Relaxed structures: R-3 ZnTiO3(0001) on Fd-3m Si(111)

4 cells of ZnTiO3(0001) on 7 of Si(111), with [11-20] along [2-31]; the film is strained by +0.2% and +0.2% in the plane and −0.1% along its normal. The learned potential PET-MAD placed the film on the substrate, for up to three pairs of terminations. DFT then relaxed up to 6 Å on each side of the interface, with the rest of the substrate held and the rest of the film rigid, and the same atoms of each slab alone.

The interface (7 H, 96 O, 112 Si, 32 Ti and 32 Zn atoms), relaxed in r2SCAN+rVV10:
279
Lattice="-1.9202 9.9774 0 -7.6806 -6.6516 0 0 0 56" pbc="T T F"
H -5.749 -3.32 6.568
H -7.669 0.006 6.568
H -3.829 0.006 6.568
H -9.589 3.332 6.568
H -5.749 3.332 6.568
H -1.909 3.332 6.568
H -3.829 6.657 6.568
Si -5.752 -3.322 8.062
Si -7.672 0.004 8.062
Si -3.832 0.004 8.062
Si -9.592 3.33 8.062
Si -5.752 3.33 8.062
Si -1.911 3.33 8.062
Si -3.832 6.655 8.062
Si -7.673 -2.215 8.818
Si -3.833 -2.215 8.818
Si -5.753 1.111 8.818
Si -1.913 1.111 8.818
Si -7.673 4.437 8.818
Si -3.833 4.437 8.818
Si -1.912 7.763 8.818
Si -7.671 -2.214 11.167
Si -3.831 -2.214 11.167
Si -5.751 1.112 11.167
Si -1.911 1.112 11.167
Si -7.671 4.438 11.167
Si -3.831 4.438 11.167
Si -1.911 7.764 11.167
Si -7.671 -4.431 11.946
Si -5.751 -1.106 11.946
Si -1.911 -1.106 11.946
Si -7.671 2.22 11.946
Si -3.831 2.22 11.946
Si -5.751 5.546 11.946
Si -1.91 5.546 11.946
Si -7.681 -4.434 14.293
Si -5.76 -1.109 14.293
Si -1.92 -1.109 14.293
Si -7.681 2.217 14.293
Si -3.84 2.217 14.293
Si -5.76 5.543 14.293
Si -1.92 5.543 14.293
Si -5.76 -3.326 15.077
Si -7.681 0 15.077
Si -3.84 0 15.077
Si 0 0 15.077
Si -5.76 3.326 15.077
Si -1.92 3.326 15.077
Si -3.84 6.652 15.077
Si -5.76 -3.326 17.429
Si -7.681 0 17.429
Si -3.84 0 17.429
Si 0 0 17.429
Si -5.76 3.326 17.429
Si -1.92 3.326 17.429
Si -3.84 6.652 17.429
Si -7.681 -2.217 18.212
Si -3.84 -2.217 18.212
Si -5.76 1.109 18.212
Si -1.92 1.109 18.212
Si -7.681 4.434 18.212
Si -3.84 4.434 18.212
Si -1.92 7.76 18.212
Si -7.681 -2.217 20.564
Si -3.84 -2.217 20.564
Si -5.76 1.109 20.564
Si -1.92 1.109 20.564
Si -7.681 4.434 20.564
Si -3.84 4.434 20.564
Si -1.92 7.76 20.564
Si -7.681 -4.434 21.348
Si -5.76 -1.109 21.348
Si -1.92 -1.109 21.348
Si -7.681 2.217 21.348
Si -3.84 2.217 21.348
Si -5.76 5.543 21.348
Si -1.92 5.543 21.348
Si -7.681 -4.434 23.7
Si -5.76 -1.109 23.7
Si -1.92 -1.109 23.7
Si -7.681 2.217 23.7
Si -3.84 2.217 23.7
Si -5.76 5.543 23.7
Si -1.92 5.543 23.7
Si -5.76 -3.326 24.484
Si -7.681 0 24.484
Si -3.84 0 24.484
Si 0 0 24.484
Si -5.76 3.326 24.484
Si -1.92 3.326 24.484
Si -3.84 6.652 24.484
Si -5.711 -3.341 26.84
Si -7.721 -0.037 26.84
Si -0.004 0 26.822
Si -3.857 0.053 26.841
Si -5.793 3.334 26.833
Si -1.915 3.297 26.833
Si -3.821 6.673 26.833
Si -3.842 4.433 27.544
Si -7.64 -2.283 27.581
Si -3.806 -2.149 27.582
Si -5.842 1.107 27.586
Si -1.9 1.087 27.661
Si -7.714 4.424 27.663
Si -1.914 7.79 27.661
Si -7.692 -2.311 29.944
Si -3.76 -2.177 29.944
Si -3.844 4.434 29.851
Si -1.93 1.067 30.041
Si -5.846 1.165 29.951
Si -7.717 4.459 30.044
Si -1.885 7.776 30.041
Si -5.764 -1.109 30.375
Si -3.879 2.224 30.548
Si -1.913 5.508 30.548
Si -5.739 5.568 30.547
Si -7.731 -4.506 30.958
Si -1.839 -1.115 30.956
Si -7.727 2.295 30.969
Zn -4.793 1.749 32.601
Zn -1.053 4.955 32.603
Zn -5.69 6.585 32.603
O -7.791 -4.747 32.672
O -1.599 -1.044 32.67
O -7.917 2.467 32.687
O -6.964 -2.177 33.354
O -4.243 -1.621 33.35
Zn -0.017 0.01 33.422
O -6.091 0.457 33.355
O -5.233 3.496 33.45
O -3.15 1.142 33.483
O -2.341 3.695 33.453
O -7.042 5.465 33.48
O -3.961 6.097 33.459
O -1.356 6.685 33.483
Ti -6.687 -3.833 34.138
Ti -2.947 -0.556 34.133
Ti -7.663 1.046 34.143
Ti -3.847 4.428 34.226
Ti -5.765 -1.113 34.507
Ti -2.084 2.243 34.651
Ti -6.62 3.995 34.655
Ti -2.83 7.043 34.671
O -1.492 0.469 35.138
O -6.512 -5.589 35.171
O -9.252 1.742 35.216
O -8.221 -3.557 35.444
O -2.425 -2.02 35.445
O -6.645 2.233 35.442
O -5.641 -2.81 35.5
O -7.294 -0.379 35.5
O -4.354 -0.161 35.502
O -3.49 2.884 35.608
O -5.357 4.889 35.61
O -2.69 5.498 35.614
Zn -3.83 -3.228 36.287
Zn -8.562 -1.74 36.289
Zn -4.907 1.616 36.288
Zn -0.007 -0.006 36.391
Zn -6.731 -3.871 37.086
Zn -2.909 -0.576 37.092
Zn -7.68 1.092 37.083
Zn -3.851 4.424 37.171
O -7.154 -2.095 37.889
O -4.234 -1.825 37.891
O -5.929 0.568 37.89
O -3.313 1.23 37.889
O -0.394 1.501 37.891
O -8.114 2.893 37.889
O -5.194 3.163 37.891
O -2.088 3.894 37.89
O -6.889 5.556 37.89
O -4.274 6.219 37.889
O -1.354 6.489 37.891
O -3.049 8.882 37.89
Ti -5.772 -1.118 38.704
Ti -1.932 2.208 38.704
Ti -6.732 3.871 38.704
Ti -2.892 7.197 38.704
Ti -3.852 -3.335 39.265
Ti -0.012 -0.009 39.265
Ti -4.812 1.654 39.265
Ti -0.972 4.98 39.265
O -5.39 -2.628 40.079
O -7.27 -0.694 40.079
O -4.655 -0.032 40.079
O -1.55 0.698 40.079
O -6.35 2.361 40.079
O -3.43 2.631 40.079
O -0.815 3.294 40.079
O -8.23 4.294 40.079
O -5.615 4.957 40.079
O -2.51 5.686 40.079
O -4.39 7.62 40.079
O -1.774 8.283 40.079
Zn -6.732 -3.89 40.908
Zn -2.891 -0.564 40.908
Zn -7.692 1.098 40.908
Zn -3.851 4.424 40.908
Zn -5.773 -1.118 41.665
Zn -1.932 2.208 41.665
Zn -6.733 3.87 41.665
Zn -2.892 7.196 41.665
O -7.849 -4.975 42.494
O -5.234 -4.313 42.493
O -7.114 -2.379 42.494
O -4.009 -1.65 42.494
O -1.393 -0.987 42.493
O -8.809 0.013 42.494
O -6.194 0.676 42.493
O -3.274 0.946 42.494
O -8.075 2.609 42.494
O -4.969 3.339 42.494
O -2.353 4.002 42.493
O -4.234 5.935 42.494
Ti -3.852 -3.335 43.308
Ti -0.012 -0.009 43.308
Ti -4.812 1.654 43.308
Ti -0.972 4.979 43.308
Ti -6.732 -3.889 43.869
Ti -2.892 -0.563 43.869
Ti -7.692 1.1 43.869
Ti -3.852 4.425 43.869
O -6.575 -5.575 44.683
O -8.27 -3.182 44.683
O -5.35 -2.912 44.683
O -2.735 -2.249 44.683
O -7.535 -0.586 44.683
O -4.43 0.143 44.683
O -1.51 0.414 44.683
O -9.23 1.806 44.683
O -6.31 2.077 44.683
O -3.695 2.739 44.683
O -5.39 5.132 44.683
O -2.47 5.403 44.683
Zn -5.771 -1.119 45.52
Zn -1.931 2.207 45.52
Zn -6.731 3.87 45.52
Zn -2.891 7.196 45.52
Zn -3.851 -3.336 46.244
Zn -0.011 -0.01 46.244
Zn -4.811 1.653 46.244
Zn -0.971 4.979 46.244
O -6.909 -2.217 47.099
O -4.25 -1.554 47.101
O -6.154 0.418 47.101
O -3.069 1.109 47.099
O -0.41 1.772 47.101
O -7.869 2.772 47.099
O -5.21 3.434 47.101
O -2.313 3.744 47.101
O -7.114 5.407 47.101
O -4.029 6.098 47.099
O -1.37 6.76 47.101
O -3.273 8.732 47.101
Ti -6.731 -3.889 47.967
Ti -2.89 -0.563 47.967
Ti -7.691 1.1 47.967
Ti -3.851 4.426 47.967
Ti -5.77 -1.117 48.454
Ti -1.929 2.209 48.454
Ti -6.73 3.872 48.454
Ti -2.889 7.197 48.454
O -6.319 -5.41 49.275
O -8.253 -3.484 49.276
O -5.618 -2.772 49.276
O -2.478 -2.084 49.275
O -7.279 -0.421 49.275
O -4.413 -0.158 49.276
O -1.778 0.554 49.276
O -9.213 1.504 49.276
O -6.578 2.217 49.276
O -3.438 2.905 49.275
O -5.373 4.83 49.276
O -2.738 5.543 49.276
Zn -3.85 -3.334 49.504
Zn -0.009 -0.008 49.504
Zn -4.81 1.655 49.504
Zn -0.969 4.98 49.504

The strained slab of R-3 ZnTiO3(0001) alone (96 O, 32 Ti and 32 Zn atoms), relaxed in r2SCAN+rVV10:
160
Lattice="-1.9202 9.9774 0 -7.6806 -6.6516 0 0 0 30.24" pbc="T T F"
Zn -3.852 -3.335 6.903
Zn -0.011 -0.009 6.902
Zn -4.812 1.654 6.903
Zn -0.971 4.98 6.903
O -6.885 -2.235 7.13
O -4.247 -1.523 7.13
O -6.183 0.406 7.13
O -3.045 1.091 7.13
O -0.406 1.802 7.13
O -7.846 2.754 7.13
O -5.207 3.465 7.13
O -2.342 3.732 7.13
O -7.143 5.394 7.13
O -4.005 6.079 7.13
O -1.366 6.791 7.13
O -3.302 8.72 7.13
Ti -6.732 -3.889 7.951
Ti -2.891 -0.564 7.951
Ti -7.692 1.1 7.951
Ti -3.852 4.425 7.951
Ti -5.772 -1.118 8.429
Ti -1.931 2.208 8.429
Ti -6.732 3.871 8.429
Ti -2.891 7.197 8.429
O -6.349 -5.423 9.301
O -8.251 -3.454 9.301
O -5.595 -2.791 9.301
O -2.509 -2.097 9.301
O -7.309 -0.434 9.301
O -4.41 -0.128 9.301
O -1.754 0.535 9.301
O -9.211 1.535 9.301
O -6.555 2.198 9.301
O -3.469 2.892 9.301
O -5.37 4.861 9.301
O -2.715 5.523 9.301
Zn -3.851 -3.335 10.168
Zn -0.011 -0.009 10.168
Zn -4.811 1.654 10.168
Zn -0.971 4.979 10.168
Zn -6.731 -3.89 10.887
Zn -2.891 -0.564 10.887
Zn -7.691 1.099 10.887
Zn -3.851 4.425 10.887
O -7.153 -2.096 11.723
O -4.233 -1.826 11.724
O -5.928 0.567 11.723
O -3.312 1.23 11.723
O -0.393 1.5 11.724
O -8.113 2.893 11.723
O -5.193 3.163 11.724
O -2.087 3.893 11.723
O -6.888 5.556 11.723
O -4.272 6.218 11.723
O -1.353 6.489 11.724
O -3.048 8.882 11.723
Ti -5.771 -1.118 12.537
Ti -1.931 2.207 12.537
Ti -6.731 3.87 12.537
Ti -2.891 7.196 12.537
Ti -3.851 -3.335 13.099
Ti -0.011 -0.01 13.099
Ti -4.811 1.653 13.099
Ti -0.971 4.979 13.099
O -5.389 -2.629 13.912
O -7.269 -0.695 13.913
O -4.654 -0.032 13.912
O -1.548 0.697 13.912
O -6.349 2.36 13.912
O -3.429 2.631 13.913
O -0.813 3.293 13.912
O -8.229 4.294 13.913
O -5.614 4.956 13.912
O -2.509 5.686 13.912
O -4.389 7.619 13.913
O -1.773 8.282 13.912
Zn -6.731 -3.891 14.742
Zn -2.89 -0.565 14.742
Zn -7.691 1.098 14.742
Zn -3.85 4.424 14.742
Zn -5.772 -1.119 15.498
Zn -1.931 2.207 15.498
Zn -6.732 3.87 15.498
Zn -2.891 7.196 15.498
O -7.848 -4.976 16.327
O -5.233 -4.313 16.327
O -7.113 -2.38 16.328
O -4.008 -1.65 16.327
O -1.392 -0.988 16.327
O -8.808 0.013 16.327
O -6.193 0.675 16.327
O -3.273 0.946 16.328
O -8.073 2.609 16.328
O -4.968 3.339 16.327
O -2.352 4.001 16.327
O -4.233 5.934 16.328
Ti -3.851 -3.336 17.141
Ti -0.011 -0.01 17.141
Ti -4.811 1.653 17.141
Ti -0.971 4.979 17.141
Ti -6.731 -3.89 17.702
Ti -2.891 -0.564 17.702
Ti -7.691 1.099 17.702
Ti -3.851 4.425 17.702
O -6.574 -5.575 18.516
O -8.269 -3.183 18.516
O -5.349 -2.912 18.517
O -2.734 -2.25 18.516
O -7.534 -0.587 18.516
O -4.429 0.143 18.516
O -1.509 0.414 18.517
O -9.229 1.806 18.516
O -6.309 2.077 18.517
O -3.694 2.739 18.516
O -5.389 5.132 18.516
O -2.469 5.402 18.517
Zn -5.77 -1.12 19.353
Zn -1.93 2.206 19.353
Zn -6.73 3.869 19.353
Zn -2.89 7.195 19.353
Zn -4.81 1.653 20.077
Zn -0.97 4.978 20.077
Zn -5.77 6.641 20.077
Zn -1.93 9.967 20.077
O -6.908 -2.217 20.933
O -4.249 -1.555 20.934
O -6.152 0.417 20.934
O -3.068 1.109 20.933
O -0.409 1.771 20.934
O -7.868 2.772 20.933
O -5.209 3.434 20.934
O -2.312 3.743 20.934
O -7.113 5.406 20.934
O -4.028 6.097 20.933
O -1.369 6.76 20.934
O -3.272 8.732 20.934
Ti -6.73 -3.889 21.8
Ti -2.889 -0.564 21.8
Ti -7.69 1.099 21.8
Ti -3.85 4.425 21.8
Ti -5.769 -1.118 22.287
Ti -1.928 2.208 22.287
Ti -6.729 3.871 22.287
Ti -2.888 7.197 22.287
O -6.318 -5.41 23.109
O -8.252 -3.485 23.109
O -5.617 -2.772 23.109
O -2.477 -2.084 23.109
O -7.278 -0.422 23.109
O -4.412 -0.159 23.109
O -1.777 0.554 23.109
O -9.212 1.504 23.109
O -6.577 2.216 23.109
O -3.437 2.904 23.109
O -5.372 4.83 23.109
O -2.737 5.542 23.109
Zn -4.809 1.654 23.337
Zn -0.968 4.98 23.337
Zn -5.769 6.643 23.337
Zn -1.928 9.969 23.337
